Relaxed surfaces of BeCu3Te4 (I-42m)

Miller indices refer to the conventional cell with roughly a = 5.8 Å, c = 11.6 Å. A slab's termination, or an adsorbate's site, needn't be the most stable one. Unless it was free, the lattice is the bulk crystal's, which may come from another functional.

A (101) slab (6 Be, 18 Cu and 24 Te atoms), relaxed in r2SCAN+rVV10:
48
Lattice="5.7276 0 0 0 12.9946 0 0 0 29.6837" pbc="T T F"
Te 1.949 5.072 7.838
Te 4.816 10.58 8.103
Te 1.643 0.676 8.657
Te 4.051 6.699 8.711
Be 5.37 12.548 9.32
Cu 1.95 3.091 9.405
Cu 0.144 5.089 9.606
Cu 3.065 11.758 9.616
Te 1.483 9.748 10.27
Te 4.351 3.258 10.425
Cu 4.426 9.756 10.506
Cu 0.299 1.362 10.768
Cu 3.008 7.682 10.811
Te 1.522 5.808 11.665
Te 4.501 12.44 11.694
Be 0.195 10.461 12.236
Be 2.969 3.964 12.302
Te 4.346 8.577 12.831
Te 1.531 2.1 12.892
Cu 0.028 6.566 13.501
Cu 2.894 0.108 13.588
Te 1.458 11.112 14.138
Te 4.306 4.636 14.215
Cu 0.076 2.713 14.838
Cu 2.94 9.205 14.846
Te 4.321 0.806 15.546
Te 1.442 7.282 15.469
Cu 0.03 11.81 16.096
Cu 2.891 5.352 16.183
Te 4.395 9.818 16.792
Te 1.482 3.341 16.853
Be 3.059 1.457 17.447
Be 0.105 7.954 17.382
Te 4.386 6.11 18.019
Te 1.638 12.473 17.989
Cu 0.144 4.236 18.873
Cu 3.163 10.556 18.916
Cu 1.562 2.162 19.177
Te 1.487 8.66 19.259
Te 4.347 2.17 19.414
Cu 0.201 0.16 20.067
Cu 3.008 6.829 20.078
Cu 4.813 8.827 20.279
Be 2.506 12.365 20.363
Te 1.187 5.219 20.972
Te 4.507 11.242 21.027
Te 1.952 1.338 21.581
Te 4.813 6.846 21.845

A (101) slab (3 Be, 9 Cu and 12 Te atoms), relaxed in r2SCAN+rVV10 with the first 10 atoms held:
24
Lattice="5.7276 0 0 -2.8638 6.4973 0 0 0 28.9792" pbc="T T F"
Cu 0 2.71 11.567
Te 4.252 0.798 12.271
Cu 2.864 5.328 12.852
Te 1.475 3.322 13.511
Be 2.864 1.448 14.137
Te -1.388 6.071 14.764
Cu 0 4.066 15.423
Te 4.252 2.098 16.003
Cu 0 0.186 16.708
Te 1.388 4.771 17.412
Te -1.034 3.379 7.431
Te 0.981 5.341 8.016
Be 2.794 3.94 8.949
Te 1.515 1.935 9.62
Cu 4.282 2.146 9.701
Cu 0.167 6.434 10.164
Te -1.534 4.663 10.895
Cu 3.238 3.101 18.151
Te 1.733 1 18.437
Cu -0.635 1.512 19.214
Cu 3.06 5.538 19.25
Be 0.13 5.526 19.409
Te -1.266 3.711 20.327
Te 1.569 6.414 21.107

A (112) slab (4 Be, 12 Cu and 16 Te atoms), relaxed in r2SCAN+rVV10 with the first 16 atoms held:
32
Lattice="7.1004 0 0 0 8.1001 0 0 0 25.1515" pbc="T T F"
Te 2.345 4.05 10.457
Te 2.275 0 10.558
Te 5.946 1.964 10.566
Te 5.946 6.137 10.566
Be 0 0 11.368
Cu 3.55 2.025 11.368
Cu 0 4.05 11.368
Cu 3.55 6.075 11.368
Te 0.035 0 13.783
Te 3.635 2.086 13.893
Te 7.065 4.05 13.884
Te 3.635 6.014 13.893
Cu 4.79 0 14.695
Cu 1.24 2.025 14.695
Be 4.79 4.05 14.695
Cu 1.24 6.075 14.695
Te 4.512 4.05 7.076
Te 1.122 2.099 7.318
Te 1.122 6.001 7.318
Te 4.65 0 7.361
Cu 2.262 0 8.029
Cu 5.815 2.115 8.033
Be 2.306 4.05 8.046
Cu 5.815 5.985 8.033
Cu 6.119 1.948 16.15
Cu 2.517 4.05 16.052
Cu 6.119 6.152 16.15
Be 2.546 0 16.936
Te 4.881 4.05 17.13
Te 4.907 0 17.317
Te 1.372 2.028 17.287
Te 1.372 6.072 17.287

A (211) slab (5 Be, 15 Cu and 20 Te atoms), relaxed in r2SCAN+rVV10 with the first 14 atoms held:
40
Lattice="7.1004 0 0 0.1701 10.7703 0 0 0 26.4487" pbc="T T F"
Te 3.635 6.17 11.127
Be 4.79 1.559 11.508
Te 2.515 2.311 11.813
Cu 3.72 8.486 12.134
Te 1.325 9.206 12.492
Cu 2.48 4.642 12.759
Te 0.135 5.487 13.102
Cu 1.24 0.798 13.385
Te 5.945 1.564 13.629
Be 0.17 7.724 14.01
Te 4.996 8.476 14.315
Cu 6.03 3.88 14.636
Te 3.635 4.6 14.994
Cu 4.79 0.036 15.261
Te 3.654 7.561 7.032
Te 2.587 3.757 7.759
Be 2.598 6.03 8.552
Te 1.601 10.76 8.678
Cu 3.629 9.327 8.752
Cu 5.044 7.132 9.049
Cu 4.421 4.591 9.189
Te 0.441 6.889 9.334
Cu 1.422 2.367 9.511
Te 6.115 2.942 10.034
Cu 0.299 9.255 10.164
Te 5.045 10.076 10.647
Cu 6.096 5.414 10.836
Te 2.457 0.887 15.477
Cu 3.847 6.945 16.075
Te 1.381 7.74 16.14
Be 2.495 3.056 16.525
Cu 5.335 2.272 16.56
Te 0.233 3.903 16.843
Cu 6.722 6.285 17.192
Cu 1.757 10.012 17.2
Te 6.281 0.002 17.339
Be 4.717 9.478 18.269
Te 4.769 7.156 18.446
Te 3.737 2.654 18.574
Te 2.865 0.043 19.263

A (103) slab (4 Be, 12 Cu and 16 Te atoms), relaxed in r2SCAN+rVV10 with the first 12 atoms held:
32
Lattice="5.7276 0 0 -2.8638 10.384 0 0 0 26.6581" pbc="T T F"
Be 2.864 0.906 11.151
Te 1.475 2.845 11.535
Cu 2.864 4.913 11.955
Te 1.388 6.91 12.425
Cu 2.864 8.921 12.76
Te 4.252 0.547 13.094
Cu 0 2.544 13.564
Te 4.339 4.613 13.984
Be 0 6.551 14.368
Te -1.388 8.49 14.752
Cu 2.864 0.174 15.172
Te 1.388 2.171 15.642
Te 1.549 3.893 7.378
Te 1.676 7.745 8.171
Be 2.615 5.641 8.562
Te 4.325 1.164 9.124
Cu 0.097 3.218 9.363
Cu 2.917 3.277 9.389
Te -1.237 5.334 10.035
Cu 0.246 7.403 10.194
Cu 1.979 9.222 10.265
Te -1.299 9.305 10.808
Cu 2.968 4.053 16.143
Cu -1.343 6.062 16.223
Te 1.38 6.152 16.43
Cu 3.132 8.078 16.969
Te 1.708 10.104 17.072
Be 0.019 1.765 17.646
Cu -0.59 9.612 18.021
Te 3.892 3.252 18.372
Te -0.763 7.15 18.501
Te 1.853 1.404 19.254

A (114) slab (5 Be, 15 Cu and 20 Te atoms), relaxed in r2SCAN+rVV10 with the first 16 atoms held:
40
Lattice="8.1001 0 0 4.05 9.9812 0 0 0 24.9091" pbc="T T F"
Te 8.1 5.923 10.602
Be 4.05 3.408 10.68
Cu 8.1 3.408 10.68
Te 4.05 5.823 10.673
Cu 6.075 6.755 11.863
Cu 10.125 6.755 11.863
Te 6.014 9.281 11.905
Te 10.187 9.281 11.905
Cu 4.05 0.121 13.046
Be 8.1 0.121 13.046
Te 8.1 2.536 13.04
Te 4.05 2.636 12.968
Cu 2.025 3.468 14.229
Cu 6.075 3.468 14.229
Te 6.137 5.994 14.272
Te 10.064 5.994 14.272
Te 6.182 5.922 6.876
Te 10.06 5.987 6.86
Te 8.116 9.074 8.081
Cu 4.072 6.564 8.168
Be 8.113 6.669 8.167
Te 4.076 9.042 8.418
Cu 6.098 4.956 9.146
Cu 10.096 5.014 9.128
Cu 6.18 9.929 9.447
Cu 10.06 9.893 9.443
Te 2.106 2.499 9.53
Te 6.009 2.454 9.597
Cu 2.112 0.794 14.609
Te 4.041 9.277 15.323
Cu 4.036 6.72 15.541
Be 8.131 6.797 15.456
Te 8.096 9.266 15.459
Cu 6.081 0.69 15.739
Cu 8.009 4.148 15.885
Te 1.802 2.442 16.592
Te 5.869 2.911 16.825
Be 3.697 3.848 16.797
Te 8.535 5.923 17.702
Te 3.273 5.933 17.852

A (213) slab (5 Be, 15 Cu and 20 Te atoms), relaxed in r2SCAN+rVV10 with the first 16 atoms held:
40
Lattice="7.1004 0 0 2.3101 12.5973 0 0 0 24.6429" pbc="T T F"
Te 1.325 0.349 10.306
Be 4.79 10.84 10.561
Te 4.825 2.39 10.751
Cu 6.03 0.196 11.096
Te 1.325 4.374 11.408
Cu 2.48 2.149 11.631
Te 4.755 6.27 11.918
Cu 6.03 4.103 12.165
Te 8.426 8.161 12.445
Be 2.48 6.056 12.7
Te 4.825 10.203 12.89
Cu 6.03 8.009 13.235
Te 8.426 12.186 13.547
Cu 2.48 9.962 13.77
Te 2.445 1.485 14.057
Cu 6.03 11.915 14.304
Te 3.848 1.156 6.874
Te 7.105 3.21 7.432
Cu 1.761 1.623 8.145
Be 4.871 2.831 8.291
Te 3.768 4.989 8.267
Cu 1.355 4.734 8.902
Te 7.279 6.938 8.916
Te 3.794 9.156 9.161
Cu 3.775 0.497 9.274
Cu 4.854 6.898 9.464
Te 7.151 10.892 9.878
Cu 8.56 8.78 9.996
Te 6.196 3.437 14.602
Cu 3.91 7.857 14.566
Cu 3.737 3.455 14.816
Be 7.226 1.279 14.893
Cu 7.275 5.619 15.033
Te 2.653 5.657 15.111
Cu 3.602 11.761 15.299
Te 6.227 7.698 15.849
Be 7.609 9.606 16.035
Te 2.874 9.441 16.292
Te 6.703 11.65 16.837
Te 6.941 0.365 17.134

A (116) slab (6 Be, 18 Cu and 24 Te atoms), relaxed in r2SCAN+rVV10 with the first 20 atoms held:
48
Lattice="8.1001 0 0 0 13.4774 0 0 0 26.5281" pbc="T T F"
Te 4.05 7.537 11
Te 2.086 0.788 11.12
Te 6.014 0.788 11.12
Te 0 7.426 11.053
Cu 0 1.396 12.388
Be 4.05 1.396 12.388
Cu 2.025 8.135 12.388
Cu 6.075 8.135 12.388
Te 4.05 3.775 12.806
Te 0 3.886 12.753
Te 1.964 10.614 12.873
Te 6.137 10.614 12.873
Cu 2.025 4.484 14.14
Cu 6.075 4.484 14.14
Be 0 11.222 14.14
Cu 4.05 11.222 14.14
Te 4.05 0.235 14.505
Te 0 0.124 14.558
Te 2.086 6.963 14.625
Te 6.014 6.963 14.625
Te 5.855 7.899 7.454
Te 1.926 7.385 7.788
Be 3.908 8.524 8.777
Cu 7.92 8.518 8.774
Te 1.939 4.835 9.033
Te 6.137 4.068 9.154
Te 3.923 10.919 9.167
Te 7.989 10.928 9.454
Cu 6.092 6.556 9.58
Cu 4.391 2.622 10.428
Cu 4.043 5.036 10.508
Be 8.022 4.963 10.522
Cu 5.869 11.727 10.565
Cu 1.995 11.786 10.555
Cu 6.184 1.846 14.195
Cu 2.007 1.265 15.337
Cu 2.076 9.512 15.326
Cu 8.084 7.586 16.025
Be 4.046 7.684 15.973
Te 7.925 10.122 16.296
Te 4.299 10.061 16.367
Te 6.241 3.153 16.498
Te 2.03 3.392 16.531
Cu 4.188 4.484 16.973
Be 0.057 4.483 17.127
Cu 6.209 5.841 17.089
Te 3.977 6.644 18.148
Te 0.24 6.488 18.315

A (111) slab (6 Be, 18 Cu and 24 Te atoms), relaxed in r2SCAN+rVV10 with the first 19 atoms held:
48
Lattice="8.1001 0 0 -4.05 12.3473 0 0 0 25.3347" pbc="T T F"
Be 0 6.838 10.553
Cu 4.05 6.838 10.553
Te 4.05 2.013 10.956
Te 0 1.972 11.072
Cu 2.025 3.419 11.509
Cu 6.075 3.419 11.509
Te -2.086 11.019 12.005
Te 2.086 11.019 12.005
Be 0 0 12.466
Cu 4.05 0 12.466
Te 0 7.522 12.869
Te 4.05 7.482 12.985
Cu -2.025 8.928 13.422
Cu 2.025 8.928 13.422
Te 2.086 4.181 13.918
Te 6.014 4.181 13.918
Cu 0 5.509 14.379
Be 4.05 5.509 14.379
Te 0 0.684 14.782
Te 4.052 3.001 6.807
Te 0.003 3.539 7.275
Cu 2.285 4.158 8.092
Cu 5.821 4.158 8.089
Te 2.061 0.015 8.36
Te 6.039 0.014 8.357
Cu -0.001 1.428 8.587
Be 4.051 1.352 8.579
Te 0.001 8.709 9.036
Te 4.051 8.901 9.205
Cu -1.955 10.2 9.601
Cu 1.956 10.199 9.6
Te 1.953 5.52 10.13
Te 6.148 5.52 10.128
Cu 4.05 10.489 14.359
Te 4.049 0.653 14.875
Cu -1.98 7.088 15.314
Cu 1.98 7.089 15.314
Be 0.002 10.678 15.41
Cu 2.033 2.113 15.492
Cu 6.066 2.112 15.492
Te -2.072 9.659 15.896
Te 2.075 9.658 15.898
Cu 4.051 3.647 16.451
Te 4.05 6.213 16.709
Te 0.001 6.448 16.842
Be 0.002 4.104 17.197
Te 1.962 2.979 17.846
Te 6.141 2.979 17.845

A (105) slab (10 Be, 30 Cu and 40 Te atoms), relaxed in r2SCAN+rVV10 with the first 30 atoms held:
80
Lattice="11.4553 0 0 -2.8638 15.4612 0 0 0 25.0626" pbc="T T F"
Be 2.864 4.852 10.673
Be 8.591 4.852 10.673
Te 4.252 0.303 11.007
Te 9.98 0.303 11.007
Cu 0 11.257 11.213
Cu 5.728 11.257 11.213
Te 1.475 6.668 11.451
Te 7.203 6.668 11.451
Cu 0 2.2 11.753
Cu 5.728 2.2 11.753
Te -1.388 13.193 12.055
Te 4.339 13.193 12.055
Cu 2.864 8.604 12.293
Cu 8.591 8.604 12.293
Te 4.252 4.097 12.499
Te 9.98 4.097 12.499
Be 0 15.009 12.833
Be 5.728 15.009 12.833
Te 1.388 10.46 13.168
Te 7.116 10.46 13.168
Cu 0 5.952 13.373
Cu 5.728 5.952 13.373
Te 1.475 1.364 13.612
Te 7.203 1.364 13.612
Cu 2.864 12.357 13.913
Cu 8.591 12.357 13.913
Te -1.388 7.888 14.215
Te 4.339 7.888 14.215
Cu 2.864 3.3 14.453
Cu 8.591 3.3 14.453
Te 10.388 1.529 7.295
Te 7.326 8.068 7.635
Te 1.967 7.793 7.76
Te -2.073 15.003 7.79
Te 4.169 14.914 8.131
Te 3.87 5.838 8.629
Te 9.989 5.413 8.666
Cu 7.508 5.866 8.913
Cu 8.54 1.281 9.035
Te 7.116 11.875 8.986
Be 2.494 9.748 9.053
Be 8.148 9.674 9.129
Te 1.436 11.854 9.161
Cu 0.104 7.28 9.404
Cu 10.44 2.935 9.455
Cu 5.68 7.396 9.478
Cu 2.24 0.567 9.558
Te 7.004 3.226 9.716
Cu 5.653 13.854 9.836
Te 1.526 2.974 9.882
Cu -2.044 11.63 9.96
Cu 2.87 13.841 10.022
Cu 8.657 13.981 10.022
Te -1.315 9.178 10.379
Te 4.374 9.323 10.418
Te 1.355 14.245 14.657
Te 7.071 14.304 14.754
Be -0.037 9.73 15.126
Be 5.693 9.822 15.082
Te 1.52 5.197 15.31
Cu 2.612 9.882 15.366
Cu 5.586 0.746 15.511
Te 6.974 4.973 15.496
Cu 0.071 0.618 15.62
Cu 7.94 10.63 15.603
Cu 2.435 7.476 15.756
Cu -0.935 14.191 15.82
Te -1.304 11.695 15.939
Te 4.324 11.658 15.969
Be 7.543 2.379 16.104
Cu 8.533 6.917 16.087
Cu 4.885 14.183 16.129
Te 10.087 2.605 16.462
Te 3.851 2.322 16.622
Be -0.42 4.781 16.582
Te 6.97 8.784 16.889
Te 0.897 8.734 17.215
Te 1.845 0.614 17.481
Te 6.987 0.615 17.612
Te -1.104 6.626 17.854
